Relaxed point defects in MgIn2N2 (R-3m)

Each is one defect in a periodic cell, named by the atoms that it adds and removes. Nearby atoms may have rearranged, and its site needn't be the most stable one. Unless it was free, the lattice is the bulk crystal's, which may come from another functional.

One interstitial Cu atom (CuIn24Mg12N24, charge +2, atomic moments summing to 0.8 μB), loosely relaxed in r2SCAN:
61
Lattice="-4.9581 8.5877 0 -6.6108 1.9084 -7.6938 -8.2635 0.9542 7.6938" pbc="T T T"
N -9.824 5.762 -6.379
N -11.594 8.605 -6.376
N -8.274 2.797 -6.348
In -9.899 3.831 -5.226
In -6.638 3.822 -5.232
In -11.555 6.702 -5.229
In -13.255 9.508 -5.246
In -9.929 9.571 -5.244
In -8.285 6.778 -4.955
In -13.188 9.558 -2.484
In -9.906 3.836 -2.423
In -6.614 3.817 -2.434
In -11.569 6.673 -2.416
In -9.926 9.509 -2.445
In -8.272 6.662 -2.274
N -3.307 1.844 -1.327
N -6.6 1.905 -1.3
N -11.583 4.761 -1.287
N -4.956 4.765 -1.295
N -13.228 7.64 -1.296
N -6.595 7.621 -1.258
N -14.851 10.514 -1.311
N -8.258 4.746 -1.245
N -9.946 7.626 -1.243
Mg -1.689 2.312 -0.099
Mg -14.536 8.834 -0.064
Mg -4.971 2.846 -0.014
Mg -11.568 2.874 -0.005
Mg -8.221 2.917 -0.001
Mg -13.219 5.711 -0.002
Mg -9.957 5.707 0.042
Mg -6.636 5.703 0.03
Mg -3.589 5.908 -0.036
Mg -8.325 8.531 0.039
Mg -11.52 8.602 0.007
Mg -4.949 8.554 0.004
Cu -16.462 7.441 0.295
N -4.935 0.992 1.303
N -13.25 3.839 1.298
N -9.929 3.829 1.296
N -6.576 3.846 1.314
N -11.607 6.7 1.307
N -8.301 6.672 1.308
N -16.532 9.509 1.303
N -13.17 9.597 1.308
N -14.945 6.723 1.361
In -9.917 1.934 2.413
In -11.594 4.781 2.442
In -8.277 4.771 2.446
In -13.224 7.677 2.443
In -9.939 7.654 2.447
In -6.577 1.943 2.458
In -9.92 1.825 5.175
In -11.617 4.719 5.222
In -8.241 4.736 5.249
In -13.247 7.625 5.223
In -9.918 7.706 5.223
In -6.619 1.901 5.256
N -9.951 5.767 6.154
N -8.286 2.819 6.388
N -11.594 8.587 6.397

One interstitial Cu atom (CuIn48Mg24N48, charge +1), relaxed in r2SCAN:
121
Lattice="-3.3054 9.5419 7.6938 9.9162 1.9084 -7.6938 -4.9581 10.4961 -7.6938" pbc="T T T"
In 3.299 11.45 -12.947
In 4.96 8.591 -10.146
In -0.005 11.454 -10.141
In 3.307 11.452 -10.147
In 1.655 14.314 -10.138
In 3.306 17.176 -10.139
N 4.954 6.683 -9.004
N -0.007 9.548 -8.991
N 3.31 9.547 -8.994
N 6.613 9.55 -9.008
N -1.666 12.412 -9.008
N 1.653 12.405 -9.001
N 4.969 12.405 -9.013
N 0 15.267 -8.996
N 3.31 15.266 -8.999
N 1.654 18.132 -8.996
Mg 8.257 4.773 -7.699
Mg 3.324 7.621 -7.731
Mg 6.619 7.626 -7.704
Mg -1.696 10.519 -7.745
Mg 1.651 10.519 -7.731
Mg 4.995 10.518 -7.743
Mg -0.002 13.371 -7.707
Mg 3.307 13.37 -7.709
Mg -1.633 16.218 -7.666
Mg 1.654 16.219 -7.693
Mg 0.012 19.067 -7.666
N 8.256 2.861 -6.402
N 3.332 5.698 -6.427
N 6.608 5.723 -6.396
N -1.695 8.573 -6.43
N 1.648 8.587 -6.415
N 4.993 8.573 -6.427
N -3.313 11.451 -6.411
N -0.012 11.489 -6.43
N 3.313 11.486 -6.429
N -1.658 14.321 -6.404
N 1.654 14.31 -6.396
N 0.011 17.166 -6.376
N 3.306 17.171 -6.396
N 1.64 20.033 -6.403
In 1.649 6.556 -5.38
In -0.114 9.604 -5.381
In 3.409 9.602 -5.38
In 3.31 3.801 -5.252
In -1.66 6.674 -5.254
In 4.96 6.675 -5.253
In -3.336 9.545 -5.269
In 6.625 9.541 -5.252
In -4.967 12.405 -5.262
In -1.674 12.424 -5.269
In 1.651 12.408 -5.254
In 4.968 12.417 -5.26
In -3.312 15.267 -5.253
In 3.303 15.265 -5.254
In 6.612 3.821 -5.245
In 0.004 15.259 -5.247
In -1.646 18.122 -5.237
In 1.658 18.125 -5.247
Cu 1.647 8.59 -4.012
In -0.012 3.821 -2.454
In -3.301 9.541 -2.468
In -4.956 12.405 -2.46
In -1.648 12.403 -2.468
In 4.95 12.414 -2.454
In -3.306 15.266 -2.454
In -0.001 15.266 -2.451
In 3.3 15.272 -2.453
In 3.308 3.821 -2.447
In -1.646 6.683 -2.44
In 4.955 6.683 -2.435
In 6.61 9.541 -2.447
In 1.654 12.399 -2.44
In -4.963 18.135 -2.447
In -1.654 18.131 -2.438
In 1.653 6.677 -2.344
In -0.001 9.544 -2.345
In 3.308 9.543 -2.347
N -0.01 1.915 -1.313
N -1.659 4.773 -1.308
N 1.646 4.77 -1.308
N -1.655 10.499 -1.314
N 4.956 10.503 -1.309
N -3.299 13.35 -1.32
N -0.004 13.355 -1.314
N 3.302 13.366 -1.308
N -4.957 16.223 -1.308
N -1.654 16.217 -1.3
N -6.623 19.094 -1.314
N -0.029 7.618 -1.227
N 3.335 7.618 -1.227
N 1.654 10.532 -1.228
Mg 1.642 2.865 -0.009
Mg -0.022 5.719 0.026
Mg -1.664 8.573 0.019
Mg -3.309 11.451 -0.016
Mg 0.007 11.466 0.019
Mg 3.299 11.471 0.025
Mg 6.602 11.457 -0.009
Mg -4.968 14.304 -0.016
Mg -1.654 14.269 -0.049
Mg 1.662 14.308 -0.01
Mg -6.624 17.169 -0.013
Mg -3.328 17.163 -0.037
Mg 1.654 8.587 0.06
N -0.006 3.818 1.292
N -1.658 6.67 1.313
N 1.654 6.678 1.315
N -3.305 9.538 1.289
N -0.002 9.54 1.311
N 3.304 9.536 1.314
N -4.959 12.402 1.289
N -1.651 12.401 1.289
N 1.655 12.409 1.313
N -3.335 15.237 1.264
In -1.659 4.763 2.448
In -1.654 10.493 2.434
In -3.314 13.337 2.434
In -0.002 7.629 2.451
In 1.653 10.495 2.45
In -1.667 10.506 5.232

One interstitial Li atom (In48LiMg24N48, charge +1), loosely relaxed in r2SCAN:
121
Lattice="-3.3054 9.5419 7.6938 9.9162 1.9084 -7.6938 -4.9581 10.4961 -7.6938" pbc="T T T"
In 3.313 11.451 -12.932
In -0.028 11.47 -10.181
In 4.978 8.583 -10.128
In 3.311 11.463 -10.128
In 1.655 14.323 -10.131
In 3.315 17.177 -10.135
N 3.314 9.541 -9.087
N 4.959 6.654 -9
N -0.013 9.561 -8.999
N 6.638 9.562 -8.999
N -1.654 12.414 -8.999
N 1.632 12.413 -8.999
N 4.988 12.413 -8.998
N 0.002 15.276 -8.989
N 3.313 15.266 -8.99
N 1.661 18.133 -8.991
Mg 3.312 7.308 -7.755
Mg 5.245 10.657 -7.752
Mg 8.27 4.773 -7.689
Mg 6.631 7.628 -7.697
Mg -4.959 10.501 -7.685
Mg -1.693 10.495 -7.694
Mg 1.376 10.659 -7.746
Mg -0.025 13.388 -7.702
Mg 3.312 13.375 -7.697
Mg -1.654 16.226 -7.685
Mg 1.661 16.225 -7.692
Mg 0.031 19.072 -7.659
Li 3.31 9.537 -7.247
N 8.262 2.868 -6.382
N 3.309 5.691 -6.388
N 6.607 5.736 -6.39
N -1.63 8.589 -6.395
N 1.732 8.637 -6.388
N 4.888 8.634 -6.389
N 3.306 11.364 -6.387
N -3.311 11.451 -6.397
N -0.031 11.47 -6.387
N -1.658 14.32 -6.399
N 1.665 14.301 -6.395
N 0.012 17.175 -6.383
N 3.318 17.172 -6.39
N 1.664 20.031 -6.381
In 1.664 6.695 -5.258
In 4.955 6.695 -5.259
In -3.296 9.539 -5.265
In 0.018 9.544 -5.258
In 6.599 9.543 -5.257
In 1.662 12.395 -5.261
In 4.954 12.392 -5.257
In 0.007 15.263 -5.269
In 3.311 3.804 -5.244
In 6.613 3.828 -5.24
In -1.644 6.679 -5.248
In -4.961 12.406 -5.248
In -1.671 12.416 -5.248
In -3.308 15.27 -5.248
In 3.312 15.265 -5.246
In -1.648 18.124 -5.239
In 1.668 18.122 -5.233
In 3.31 9.545 -4.991
In -3.265 9.562 -2.485
In 0.008 15.231 -2.488
In 0 3.823 -2.445
In 3.302 3.83 -2.44
In -1.634 6.685 -2.444
In 1.663 6.683 -2.436
In 4.965 6.684 -2.434
In 0.02 9.547 -2.437
In 6.618 9.546 -2.437
In -4.946 12.412 -2.442
In -1.64 12.408 -2.445
In 1.667 12.396 -2.441
In 4.968 12.405 -2.442
In -3.301 15.263 -2.443
In 3.316 15.26 -2.444
In -4.961 18.131 -2.44
In -1.657 18.126 -2.436
In 3.319 9.541 -2.301
N 0 1.916 -1.301
N -1.654 4.779 -1.3
N 1.649 4.777 -1.299
N 0.014 7.639 -1.297
N 3.313 7.614 -1.262
N -1.638 10.501 -1.304
N 1.649 10.506 -1.262
N 4.987 10.51 -1.263
N -3.297 13.361 -1.294
N 0.014 13.354 -1.305
N 3.317 13.353 -1.299
N -4.948 16.224 -1.296
N -1.64 16.198 -1.305
N -6.61 19.087 -1.296
Mg 1.648 2.869 -0.001
Mg 0.004 5.724 0.006
Mg -1.599 8.595 0.002
Mg 1.647 8.572 0.031
Mg -3.272 11.487 0.002
Mg 0.01 11.452 0.003
Mg 3.322 11.472 0.03
Mg -4.957 14.315 0.004
Mg -1.672 14.282 0.007
Mg 1.672 14.277 -0.003
Mg -6.607 17.17 0.002
Mg -3.31 17.171 -0.003
N -0.001 3.819 1.303
N -1.662 6.682 1.304
N 1.648 6.681 1.313
N 0.005 9.536 1.306
N 3.319 9.536 1.304
N -3.27 9.56 1.307
N -4.954 12.394 1.306
N -1.647 12.403 1.302
N 1.662 12.406 1.304
N -3.289 15.272 1.306
In -1.652 4.773 2.447
In 1.664 10.492 2.426
In -0.006 7.63 2.457
In -1.635 10.501 2.453
In -3.304 13.359 2.453
In -1.656 10.504 5.253

One interstitial F atom (FIn24Mg12N24, charge +1), loosely relaxed in r2SCAN:
61
Lattice="-4.9581 8.5877 0 -6.6108 1.9084 -7.6938 -8.2635 0.9542 7.6938" pbc="T T T"
Mg -8.284 4.892 -7.612
Mg -11.466 10.38 -7.622
N -8.253 2.85 -6.463
N -9.911 5.708 -6.403
N -11.556 8.567 -6.39
In -9.909 3.786 -5.277
In -6.606 3.801 -5.309
In -11.558 6.659 -5.275
In -13.226 9.53 -5.277
In -8.265 6.686 -5.231
In -9.891 9.509 -5.245
In -9.897 3.784 -2.468
In -6.559 3.816 -2.515
In -11.567 6.649 -2.478
In -8.264 6.651 -2.454
In -13.22 9.526 -2.472
In -9.918 9.502 -2.46
N -6.594 1.902 -1.359
N -11.574 4.74 -1.357
N -13.228 7.597 -1.359
N -3.378 1.924 -1.281
N -8.23 4.732 -1.344
N -4.924 4.758 -1.328
N -9.926 7.596 -1.299
N -14.876 10.467 -1.29
N -6.61 7.516 -1.246
Mg -8.092 2.908 -0.155
Mg -11.697 2.918 -0.135
Mg -14.864 8.419 -0.131
Mg -4.931 2.856 -0.029
Mg -13.203 5.71 -0.043
Mg -9.931 5.7 -0.029
Mg -6.585 5.708 -0.029
Mg -3.312 5.697 -0.02
Mg -11.573 8.552 -0.03
Mg -8.388 8.477 0.084
N -6.592 3.806 1.24
N -9.922 3.906 1.233
N -16.603 9.477 1.206
N -13.134 9.485 1.202
N -4.957 0.911 1.291
N -13.207 3.776 1.267
N -11.594 6.645 1.265
N -14.886 6.687 1.278
N -8.285 6.664 1.305
In -9.906 1.911 1.814
In -6.598 1.894 2.389
In -11.585 4.751 2.421
In -8.245 4.751 2.392
In -13.229 7.62 2.421
In -9.958 7.589 2.451
F -15.006 9.932 3.802
In -6.614 1.887 5.173
In -11.557 4.749 5.216
In -8.259 4.731 5.178
In -13.225 7.617 5.214
In -9.916 7.607 5.251
In -9.907 1.894 5.793
N -8.173 2.882 6.389
N -9.901 5.673 6.355
N -11.588 8.583 6.355

One interstitial F atom (FIn24Mg12N24, atomic moments summing to 0.6 μB), loosely relaxed in r2SCAN:
61
Lattice="-4.9581 8.5877 0 -6.6108 1.9084 -7.6938 -8.2635 0.9542 7.6938" pbc="T T T"
N -8.235 2.874 -6.432
N -9.918 5.767 -6.443
N -11.578 8.62 -6.43
In -9.917 3.799 -5.432
In -6.609 3.844 -5.265
In -11.597 6.719 -5.261
In -8.241 6.716 -5.274
In -9.935 9.548 -5.254
In -13.222 9.558 -5.257
F -9.966 5.275 -3.716
In -6.625 3.823 -2.457
In -11.598 6.701 -2.452
In -8.231 6.698 -2.47
In -13.212 9.532 -2.453
In -9.921 9.539 -2.446
In -9.915 3.746 -2.204
N -6.617 1.914 -1.304
N -3.311 1.907 -1.304
N -11.595 4.78 -1.268
N -8.243 4.79 -1.277
N -4.97 4.775 -1.321
N -9.911 7.622 -1.322
N -13.24 7.651 -1.267
N -6.595 7.651 -1.283
N -14.869 10.418 -1.248
Mg -8.265 8.554 -0.052
Mg -8.212 2.845 0.045
Mg -11.63 2.856 0.049
Mg -4.976 2.9 -0.034
Mg -13.225 5.729 -0.003
Mg -6.613 5.739 -0.016
Mg -3.311 5.721 -0.005
Mg -9.917 5.772 0.009
Mg -14.861 8.582 -0.004
Mg -11.579 8.593 -0.004
N -4.989 0.955 1.261
N -13.227 3.833 1.302
N -9.914 3.834 1.28
N -6.613 3.821 1.286
N -14.86 6.697 1.273
N -11.558 6.7 1.296
N -8.266 6.705 1.294
N -16.54 9.578 1.279
N -13.213 9.56 1.31
In -9.924 1.925 2.431
In -11.566 4.787 2.432
In -8.266 4.787 2.432
In -13.217 7.648 2.437
In -6.606 1.925 2.451
In -9.914 7.65 2.451
In -11.575 4.77 5.241
In -8.254 4.784 5.242
In -13.223 7.644 5.25
In -9.909 1.918 5.252
In -6.605 1.916 5.255
In -9.926 7.626 5.254
N -8.258 2.874 6.39
N -9.921 5.719 6.381
N -11.568 8.589 6.397
Mg -8.262 0.955 7.684
Mg -9.901 3.858 7.656

One interstitial Co atom (CoIn24Mg12N24, charge +3, atomic moments summing to 1.8 μB), loosely relaxed in r2SCAN:
61
Lattice="-4.9581 8.5877 0 -6.6108 1.9084 -7.6938 -8.2635 0.9542 7.6938" pbc="T T T"
N -8.279 2.84 -6.388
N -9.794 5.85 -6.445
N -11.636 8.617 -6.369
In -6.638 3.799 -5.261
In -13.284 9.532 -5.267
In -9.9 3.832 -5.246
In -11.567 6.7 -5.241
In -9.955 9.529 -5.242
In -8.319 6.607 -4.847
In -13.167 9.568 -2.518
In -9.903 3.824 -2.436
In -6.628 3.823 -2.447
In -11.54 6.673 -2.436
In -9.912 9.519 -2.442
In -8.264 6.674 -2.194
N -6.597 1.911 -1.316
N -3.31 1.864 -1.309
N -11.573 4.762 -1.304
N -4.99 4.774 -1.321
N -13.185 7.641 -1.332
N -6.578 7.639 -1.26
N -14.854 10.495 -1.318
N -8.269 4.731 -1.242
N -9.943 7.64 -1.24
Mg -1.674 2.466 -0.098
Mg -3.735 5.906 -0.061
Mg -14.409 8.821 -0.109
Mg -5.003 2.844 -0.027
Mg -11.558 2.929 -0.045
Mg -8.215 2.909 0.004
Mg -13.177 5.709 -0.047
Mg -9.97 5.699 0.046
Mg -6.663 5.689 0.05
Mg -11.491 8.601 -0.002
Mg -8.312 8.583 0.046
Mg -4.971 8.586 -0.002
Co -16.467 7.726 0.412
N -15.009 6.803 1.244
N -4.926 0.981 1.327
N -13.246 3.807 1.291
N -9.952 3.783 1.305
N -6.579 3.832 1.311
N -11.612 6.672 1.314
N -8.313 6.66 1.305
N -16.536 9.37 1.337
N -13.139 9.593 1.301
In -9.901 1.886 2.421
In -8.285 4.751 2.445
In -13.232 7.669 2.413
In -6.57 1.937 2.468
In -11.6 4.755 2.456
In -9.944 7.623 2.46
In -9.919 1.859 5.198
In -6.616 1.883 5.249
In -11.621 4.724 5.246
In -8.203 4.73 5.231
In -13.259 7.64 5.197
In -9.911 7.648 5.273
N -9.906 5.63 6.32
N -8.264 2.832 6.388
N -11.582 8.563 6.402

One interstitial Co atom (CoIn24Mg12N24, charge +1, atomic moments summing to 1.9 μB), loosely relaxed in r2SCAN:
61
Lattice="-4.9581 8.5877 0 -6.6108 1.9084 -7.6938 -8.2635 0.9542 7.6938" pbc="T T T"
N -11.577 8.638 -6.455
N -8.229 2.853 -6.447
N -9.938 5.737 -6.341
In -9.901 3.683 -5.367
In -8.151 6.735 -5.376
In -11.721 6.777 -5.383
In -13.222 9.554 -5.266
In -6.608 3.818 -5.241
In -9.918 9.539 -5.248
Co -9.971 5.732 -4.001
In -13.209 9.555 -2.456
In -6.605 3.813 -2.432
In -8.25 6.669 -2.376
In -9.911 9.536 -2.434
In -9.904 3.788 -2.343
In -11.612 6.705 -2.322
N -6.608 1.902 -1.299
N -3.302 1.904 -1.289
N -4.955 4.766 -1.283
N -6.618 7.625 -1.322
N -13.243 7.653 -1.292
N -14.87 10.481 -1.302
N -8.241 4.749 -1.233
N -11.593 4.756 -1.229
N -9.916 7.649 -1.242
Mg -14.862 2.874 -0.003
Mg -11.585 2.866 0.023
Mg -8.249 2.864 0.016
Mg -4.973 2.856 -0.017
Mg -13.231 5.71 0.029
Mg -9.927 5.722 0.048
Mg -6.641 5.734 -0.036
Mg -14.842 8.606 -0.03
Mg -11.567 8.61 0.02
Mg -8.264 8.564 -0.031
N -4.978 0.939 1.279
N -13.227 3.813 1.311
N -9.927 3.827 1.307
N -6.657 3.806 1.271
N -14.831 6.667 1.264
N -11.565 6.677 1.306
N -8.258 6.689 1.3
N -16.515 9.581 1.266
N -13.213 9.55 1.296
In -9.903 1.926 2.437
In -8.292 4.779 2.444
In -13.198 7.641 2.44
In -9.923 7.621 2.446
In -6.604 1.917 2.451
In -11.584 4.767 2.457
In -9.918 1.907 5.244
In -13.216 7.624 5.248
In -6.603 1.906 5.263
In -11.571 4.766 5.26
In -8.274 4.767 5.254
In -9.922 7.627 5.256
N -8.264 2.853 6.387
N -9.918 5.718 6.411
N -11.573 8.585 6.391
Mg -9.885 3.796 7.661
Mg -11.574 6.703 7.671

One interstitial Co atom (CoIn24Mg12N24, charge -1), loosely relaxed in r2SCAN:
61
Lattice="-4.9581 8.5877 0 -6.6108 1.9084 -7.6938 -8.2635 0.9542 7.6938" pbc="T T T"
N -8.241 2.837 -6.457
N -9.914 5.729 -6.475
N -11.588 8.627 -6.455
In -9.918 3.716 -5.35
In -11.667 6.733 -5.357
In -8.164 6.741 -5.383
In -13.215 9.551 -5.261
In -6.644 3.835 -5.24
In -9.925 9.511 -5.239
Co -9.908 5.739 -4.115
In -13.199 9.555 -2.453
In -6.633 3.827 -2.425
In -9.922 3.898 -2.377
In -11.497 6.638 -2.367
In -8.343 6.632 -2.388
In -9.915 9.515 -2.423
N -6.606 1.909 -1.301
N -3.3 1.908 -1.297
N -4.955 4.768 -1.296
N -13.193 7.638 -1.32
N -6.647 7.608 -1.333
N -14.859 10.514 -1.322
N -8.227 4.737 -1.164
N -9.916 7.683 -1.157
N -11.63 4.734 -1.144
Mg -11.586 2.878 0.023
Mg -8.248 2.877 0.009
Mg -4.965 2.86 -0.013
Mg -13.217 5.707 0.023
Mg -6.646 5.724 -0.022
Mg -14.828 8.616 -0.042
Mg -11.543 8.601 0.013
Mg -8.282 8.561 -0.021
Mg -4.967 8.586 0.003
Mg -9.925 5.723 0.066
N -14.816 6.677 1.234
N -16.509 9.603 1.237
N -4.999 0.94 1.283
N -13.254 3.804 1.334
N -9.928 3.83 1.336
N -6.655 3.802 1.273
N -11.567 6.671 1.337
N -8.263 6.686 1.329
N -13.218 9.551 1.289
In -9.907 1.921 2.436
In -13.209 7.644 2.437
In -6.593 1.927 2.467
In -11.603 4.756 2.462
In -8.274 4.772 2.452
In -9.925 7.634 2.454
In -9.929 1.89 5.25
In -13.239 7.626 5.25
In -6.594 1.916 5.278
In -11.569 4.769 5.26
In -8.238 4.764 5.26
In -9.91 7.654 5.259
N -8.282 2.85 6.389
N -9.898 5.732 6.384
N -11.587 8.575 6.391
Mg -9.914 3.808 7.671
Mg -11.578 6.685 7.672

One interstitial Co atom (CoIn24Mg12N24, atomic moments summing to 1 μB), loosely relaxed in r2SCAN:
61
Lattice="-4.9581 8.5877 0 -6.6108 1.9084 -7.6938 -8.2635 0.9542 7.6938" pbc="T T T"
Mg -6.608 1.913 -7.686
N -8.242 2.848 -6.44
N -9.921 5.732 -6.423
N -11.579 8.63 -6.442
In -8.178 6.744 -5.367
In -9.922 3.716 -5.343
In -11.659 6.739 -5.344
In -13.22 9.552 -5.264
In -6.63 3.836 -5.239
In -9.917 9.529 -5.244
Co -9.911 5.73 -4.004
In -13.206 9.554 -2.455
In -9.918 3.814 -2.374
In -6.617 3.817 -2.436
In -11.573 6.673 -2.37
In -8.264 6.667 -2.39
In -9.915 9.534 -2.437
N -6.61 1.905 -1.301
N -3.302 1.904 -1.295
N -4.957 4.766 -1.294
N -13.219 7.642 -1.311
N -6.624 7.619 -1.317
N -14.866 10.491 -1.307
N -11.609 4.746 -1.201
N -8.239 4.745 -1.21
N -9.917 7.658 -1.218
Mg -11.587 2.878 0.022
Mg -8.244 2.874 0.014
Mg -4.964 2.861 -0.014
Mg -13.223 5.708 0.024
Mg -6.645 5.729 -0.025
Mg -14.836 8.608 -0.04
Mg -11.555 8.605 0.011
Mg -8.277 8.56 -0.027
Mg -9.929 5.721 0.05
N -16.512 9.595 1.25
N -4.991 0.936 1.276
N -13.241 3.817 1.32
N -9.927 3.833 1.32
N -6.647 3.806 1.281
N -14.832 6.682 1.255
N -11.566 6.674 1.317
N -8.265 6.686 1.311
N -13.22 9.548 1.288
In -9.905 1.925 2.435
In -13.206 7.644 2.44
In -6.604 1.918 2.459
In -11.594 4.763 2.462
In -8.279 4.774 2.451
In -9.927 7.627 2.451
In -9.921 1.904 5.245
In -13.22 7.625 5.246
In -6.61 1.907 5.266
In -11.57 4.767 5.257
In -8.262 4.765 5.254
In -9.917 7.634 5.256
N -8.277 2.854 6.395
N -9.91 5.723 6.396
N -11.577 8.577 6.392
Mg -9.908 3.804 7.673
Mg -11.576 6.69 7.672

One interstitial Co atom (CoIn24Mg12N24, charge +2, atomic moments summing to 2.7 μB), loosely relaxed in r2SCAN:
61
Lattice="-4.9581 8.5877 0 -6.6108 1.9084 -7.6938 -8.2635 0.9542 7.6938" pbc="T T T"
N -8.281 2.821 -6.382
N -9.804 5.811 -6.41
N -11.63 8.609 -6.368
In -6.635 3.816 -5.258
In -13.275 9.524 -5.259
In -9.902 3.837 -5.243
In -11.559 6.691 -5.236
In -9.942 9.538 -5.25
In -8.294 6.668 -4.895
In -13.172 9.562 -2.512
In -9.906 3.82 -2.428
In -6.627 3.82 -2.447
In -11.547 6.669 -2.43
In -9.914 9.52 -2.448
In -8.267 6.67 -2.23
N -6.6 1.906 -1.309
N -3.31 1.867 -1.31
N -11.574 4.755 -1.292
N -4.991 4.771 -1.312
N -13.192 7.638 -1.323
N -6.586 7.637 -1.26
N -14.847 10.492 -1.316
N -8.266 4.737 -1.239
N -9.939 7.638 -1.244
Mg -1.68 2.462 -0.072
Mg -3.716 5.898 -0.054
Mg -14.422 8.816 -0.093
Mg -4.993 2.845 -0.02
Mg -11.564 2.881 -0.015
Mg -8.215 2.911 0.005
Mg -13.193 5.703 -0.024
Mg -9.96 5.699 0.047
Mg -6.662 5.696 0.046
Mg -11.488 8.597 0.004
Mg -8.306 8.575 0.042
Mg -4.972 8.586 0.004
Co -16.475 7.703 0.351
N -4.933 0.981 1.313
N -13.244 3.814 1.294
N -9.936 3.796 1.306
N -6.582 3.83 1.313
N -14.985 6.748 1.295
N -11.598 6.676 1.305
N -8.305 6.66 1.305
N -16.541 9.438 1.322
N -13.147 9.586 1.311
In -9.909 1.895 2.42
In -11.594 4.758 2.45
In -13.232 7.647 2.416
In -6.573 1.932 2.467
In -8.279 4.754 2.455
In -9.939 7.633 2.457
In -9.921 1.861 5.201
In -11.623 4.733 5.233
In -8.221 4.737 5.237
In -13.259 7.639 5.201
In -9.916 7.657 5.249
In -6.618 1.888 5.261
N -9.926 5.69 6.219
N -8.273 2.833 6.397
N -11.593 8.568 6.398

One interstitial Co atom (CoIn24Mg12N24, charge +4, atomic moments summing to 4.3 μB), loosely relaxed in r2SCAN:
61
Lattice="-4.9581 8.5877 0 -6.6108 1.9084 -7.6938 -8.2635 0.9542 7.6938" pbc="T T T"
N -8.275 2.84 -6.377
N -9.777 5.822 -6.438
N -11.604 8.604 -6.372
In -6.631 3.797 -5.251
In -13.264 9.526 -5.266
In -9.902 3.809 -5.233
In -11.577 6.704 -5.228
In -9.955 9.554 -5.249
In -8.271 6.674 -4.748
In -13.169 9.564 -2.522
In -9.906 3.825 -2.428
In -6.624 3.824 -2.442
In -11.547 6.67 -2.43
In -9.91 9.518 -2.446
In -8.269 6.667 -2.128
N -6.596 1.907 -1.326
N -3.304 1.87 -1.324
N -11.577 4.758 -1.311
N -4.982 4.769 -1.315
N -13.198 7.633 -1.332
N -6.57 7.641 -1.253
N -14.852 10.498 -1.33
N -8.266 4.717 -1.233
N -9.956 7.648 -1.239
Mg -1.662 2.422 -0.124
Mg -13.173 5.696 -0.051
Mg -3.713 5.936 -0.109
Mg -14.45 8.812 -0.135
Mg -5.015 2.83 -0.041
Mg -11.565 2.914 -0.048
Mg -8.222 2.904 -0.006
Mg -11.501 8.596 -0.005
Mg -9.982 5.691 0.06
Mg -6.644 5.682 0.056
Mg -8.314 8.588 0.053
Co -16.523 7.659 0.508
N -4.928 0.989 1.313
N -13.243 3.818 1.289
N -9.946 3.788 1.304
N -6.573 3.83 1.314
N -11.608 6.676 1.306
N -8.298 6.664 1.303
N -15.009 6.771 1.274
N -16.544 9.4 1.256
N -13.166 9.575 1.291
In -9.887 1.904 2.412
In -8.285 4.759 2.445
In -13.212 7.664 2.417
In -6.58 1.929 2.457
In -11.592 4.764 2.456
In -9.937 7.63 2.451
In -9.923 1.845 5.186
In -6.619 1.893 5.23
In -11.615 4.737 5.244
In -8.218 4.736 5.236
In -13.269 7.639 5.187
In -9.914 7.669 5.247
N -8.27 2.833 6.372
N -9.916 5.698 6.367
N -11.592 8.58 6.371
Mg -13.224 9.543 7.675
